Relaxed point defects in In8As7P (F-43m)

Each is one defect in a periodic cell, named by the atoms that it adds and removes. Nearby atoms may have rearranged, and its site needn't be the most stable one. Unless it was free, the lattice is the bulk crystal's, which may come from another functional.

One interstitial Ge atom (As28GeIn32P4), relaxed in r2SCAN+rVV10 with the lattice free:
65
Lattice="-0.0034 0.0001 -12.1798 12.1816 -0.0034 0.0034 0.0034 -12.1798 0.0001" pbc="T T T"
As 9.135 -9.136 -12.167
As 6.095 -6.076 -12.174
As 9.137 -3.051 -12.152
As 3.039 -3.039 -12.169
As 12.166 -0.005 -12.162
P 12.089 -6.006 -12.073
P 6.194 -0.111 -12.056
In 1.513 -10.665 -10.654
In 4.58 -7.599 -10.658
In 7.628 -10.669 -10.631
In 10.648 -7.603 -10.633
In 1.509 -4.56 -10.641
In 7.611 -4.571 -10.641
In 4.574 -1.54 -10.627
In 10.656 -1.527 -10.64
As 3.043 -12.178 -9.128
As 0.001 -9.136 -9.128
As 6.09 -9.13 -9.13
As 3.049 -6.089 -9.13
As 9.129 -6.083 -9.114
As 6.099 -3.056 -9.111
As 12.168 -3.048 -9.119
As 9.137 -0.015 -9.116
In 4.573 -10.659 -7.614
In 10.657 -10.672 -7.602
In 1.517 -7.604 -7.613
In 7.605 -7.599 -7.592
In 4.582 -4.578 -7.589
In 10.656 -4.571 -7.596
In 1.509 -1.526 -7.607
In 7.611 -1.526 -7.596
P 12.089 -0.094 -6.161
As 6.099 -12.172 -6.09
As 3.04 -9.14 -6.072
As 9.14 -9.134 -6.076
As 0.005 -6.081 -6.086
P 6.15 -6.033 -6.134
As 9.129 -3.053 -6.084
As 3.049 -3.037 -6.078
In 1.369 -10.799 -4.73
In 4.678 -7.493 -4.674
In 7.621 -10.663 -4.562
In 10.664 -7.602 -4.565
In 1.517 -4.554 -4.563
In 7.605 -4.575 -4.568
In 4.58 -1.509 -4.568
In 10.648 -1.533 -4.564
As 9.139 -12.18 -3.031
As 3.05 -12.143 -3.027
Ge 3.028 -9.215 -2.952
As 0.027 -9.135 -3.032
As 6.077 -9.145 -3.022
As 3.04 -6.094 -3.027
As 9.14 -6.091 -3.033
As 0.001 -3.039 -3.031
As 6.09 -3.037 -3.037
In 10.66 -10.663 -1.504
In 7.621 -7.605 -1.504
In 4.573 -4.553 -1.508
In 10.657 -4.565 -1.495
In 1.513 -1.513 -1.502
In 7.628 -1.536 -1.498
In 1.369 -7.437 -1.368
In 4.768 -10.833 -1.334
As 3.05 -9.14 -0.024
